Relaxed structures: P63/mmc Re(10-11) on Pbcn MgNb2O6(100)

4 cells of Re(10-11) on 2 of MgNb2O6(100), with [1-210] along [010]; the film is strained by +3.3% and −0.6% in the plane and −0.7% along its normal. The learned potential PET-MAD placed the film on the substrate, for up to three pairs of terminations. DFT then relaxed up to 6 Å on each side of the interface, with the rest of the substrate held and the rest of the film rigid, and the same atoms of each slab alone.

The interface (Mg12Nb24O72Re48), relaxed in r2SCAN+rVV10:
156
Lattice="0 5.6844 0 -10.0287 0 0 0 0 46.08" pbc="T T F"
Mg -6.031 4.141 7.067
Mg -1.016 4.141 7.067
O -6.835 2.431 7.407
O -1.82 2.431 7.407
O -9.977 0.307 7.625
O -4.963 0.307 7.625
O -9.361 3.428 7.584
O -4.347 3.428 7.584
O -7.368 5.32 7.685
O -2.354 5.32 7.685
Nb -6.323 1.192 8.574
Nb -1.309 1.192 8.574
Nb -8.807 4.658 8.748
Nb -3.793 4.658 8.748
O -7.974 0.807 9.81
O -2.959 0.807 9.81
O -5.458 4.962 9.889
O -0.444 4.962 9.889
O -5.413 2.15 10.027
O -0.399 2.15 10.027
O -7.903 3.562 10.066
O -2.888 3.562 10.066
Nb -8.795 1.805 11.257
Nb -3.781 1.805 11.257
Nb -6.276 3.886 11.268
Nb -1.262 3.886 11.268
O -7.161 2.243 12.172
O -2.147 2.243 12.172
O -9.669 3.442 12.172
O -4.654 3.442 12.172
O -9.587 0.645 12.396
O -4.572 0.645 12.396
O -7.08 5.04 12.396
O -2.065 5.04 12.396
Mg -6.268 0.938 13.517
Mg -1.254 0.938 13.517
Mg -8.775 4.747 13.517
Mg -3.761 4.747 13.517
O -7.963 0.645 14.637
O -2.949 0.645 14.637
O -5.456 5.04 14.637
O -0.442 5.04 14.637
O -5.375 2.243 14.861
O -0.36 2.243 14.861
O -7.882 3.442 14.861
O -2.867 3.442 14.861
Nb -8.765 1.794 15.772
Nb -3.751 1.794 15.772
Nb -6.258 3.89 15.772
Nb -1.244 3.89 15.772
O -7.118 2.14 16.972
O -2.104 2.14 16.972
O -9.625 3.544 16.972
O -4.611 3.544 16.972
O -9.625 0.702 17.139
O -4.611 0.702 17.139
O -7.118 4.982 17.139
O -2.104 4.982 17.139
Nb -6.258 1.048 18.339
Nb -1.244 1.048 18.339
Nb -8.765 4.636 18.339
Nb -3.751 4.636 18.339
O -7.882 0.6 19.25
O -2.867 0.6 19.25
O -5.375 5.085 19.25
O -0.36 5.085 19.25
O -5.456 2.197 19.474
O -0.442 2.197 19.474
O -7.963 3.487 19.474
O -2.949 3.487 19.474
Mg -8.775 1.904 20.595
Mg -3.761 1.904 20.595
Mg -6.268 3.78 20.595
Mg -1.254 3.78 20.595
O -7.08 2.197 21.716
O -2.065 2.197 21.716
O -9.587 3.487 21.716
O -4.572 3.487 21.716
O -9.669 0.6 21.939
O -4.654 0.6 21.939
O -7.161 5.085 21.939
O -2.147 5.085 21.939
Nb -8.804 4.797 22.677
Nb -1.492 0.993 22.912
Nb -6.253 1.11 22.925
Nb -3.837 4.635 22.904
O -0.328 2.099 24.025
O -5.433 5.033 24.044
O -2.851 0.696 24.189
O -7.882 0.779 24.171
O -5.633 2.368 24.16
O -0.179 5.117 24.166
O -2.942 3.644 24.296
O -7.858 3.796 24.468
Nb -1.023 3.691 25.104
Nb -8.841 2.252 25.325
Nb -5.973 3.741 25.494
Mg -8.669 5.222 25.65
O -1.875 2.341 26.361
O -4.667 2.38 26.427
Mg -3.301 3.713 26.403
O -4.656 5.058 26.42
O -1.873 5.08 26.369
Nb -3.287 0.866 26.465
O -9.459 1.023 26.649
O -9.623 3.72 26.578
O -7.174 2.418 26.671
O -7.108 5.092 26.754
Re -6.82 0.906 28.175
Re -6.866 3.733 28.295
Re -1.861 2.291 28.413
Re -1.855 5.177 28.409
Re -4.595 2.309 28.595
Re -4.601 5.164 28.593
Re -9.602 0.906 28.674
Re -9.612 3.754 28.685
Re -8.033 2.312 30.215
Re -8.017 5.176 30.208
Re -3.031 0.895 30.322
Re -3.035 3.741 30.294
Re -5.705 0.902 30.615
Re -0.693 2.326 30.707
Re -5.699 3.738 30.657
Re -0.684 5.158 30.707
Re -9.048 0.896 32.41
Re -4.065 2.321 32.411
Re -9.051 3.747 32.407
Re -4.075 5.162 32.406
Re -6.763 2.322 32.736
Re -6.762 5.168 32.739
Re -1.755 0.899 32.772
Re -1.76 3.746 32.776
Re -5.196 0.9 34.457
Re -0.182 2.322 34.457
Re -5.196 3.743 34.457
Re -0.182 5.164 34.457
Re -7.919 0.902 34.811
Re -2.904 2.323 34.811
Re -7.919 3.744 34.811
Re -2.904 5.165 34.811
Re -1.272 0.902 36.582
Re -6.286 2.323 36.582
Re -1.272 3.744 36.582
Re -6.286 5.165 36.582
Re -3.961 0.904 36.948
Re -8.975 2.325 36.948
Re -3.961 3.746 36.948
Re -8.975 5.167 36.948
Re -7.426 0.903 38.587
Re -2.412 2.324 38.587
Re -7.426 3.745 38.587
Re -2.412 5.166 38.587
Re -0.164 0.899 38.862
Re -5.179 2.321 38.862
Re -0.164 3.742 38.862
Re -5.179 5.163 38.862

The strained slab of P63/mmc Re(10-11) alone (Re48), relaxed in r2SCAN+rVV10:
48
Lattice="0 5.6844 0 -10.0287 0 0 0 0 24" pbc="T T F"
Re -2.034 0.093 6.739
Re -6.662 1.391 6.733
Re -1.649 2.837 6.733
Re -7.049 4.136 6.739
Re -9.641 1.344 7.011
Re -4.625 2.886 7.012
Re -9.591 4.347 6.978
Re -4.576 5.565 6.978
Re -3.028 1.454 8.717
Re -8.042 2.775 8.717
Re -3.003 4.247 8.743
Re -8.017 5.667 8.742
Re -0.716 0.01 9.027
Re -5.74 1.391 9.04
Re -0.726 2.838 9.04
Re -5.731 4.22 9.027
Re -9.135 1.387 10.815
Re -4.121 2.842 10.816
Re -9.118 4.246 10.808
Re -4.104 5.667 10.808
Re -1.815 1.415 11.156
Re -6.83 2.814 11.156
Re -1.813 4.245 11.162
Re -6.827 5.669 11.162
Re -5.241 1.403 12.868
Re -0.226 2.824 12.868
Re -5.241 4.245 12.868
Re -0.226 5.667 12.868
Re -7.963 1.405 13.221
Re -2.948 2.826 13.221
Re -7.963 4.247 13.221
Re -2.948 5.668 13.221
Re -1.316 1.405 14.992
Re -6.33 2.826 14.992
Re -1.316 4.247 14.992
Re -6.33 5.668 14.992
Re -4.005 1.407 15.358
Re -9.019 2.828 15.358
Re -4.005 4.249 15.358
Re -9.019 5.67 15.358
Re -7.471 1.406 16.998
Re -2.456 2.827 16.998
Re -7.471 4.248 16.998
Re -2.456 5.669 16.998
Re -0.208 1.402 17.272
Re -5.223 2.823 17.272
Re -0.208 4.244 17.272
Re -5.223 5.665 17.272
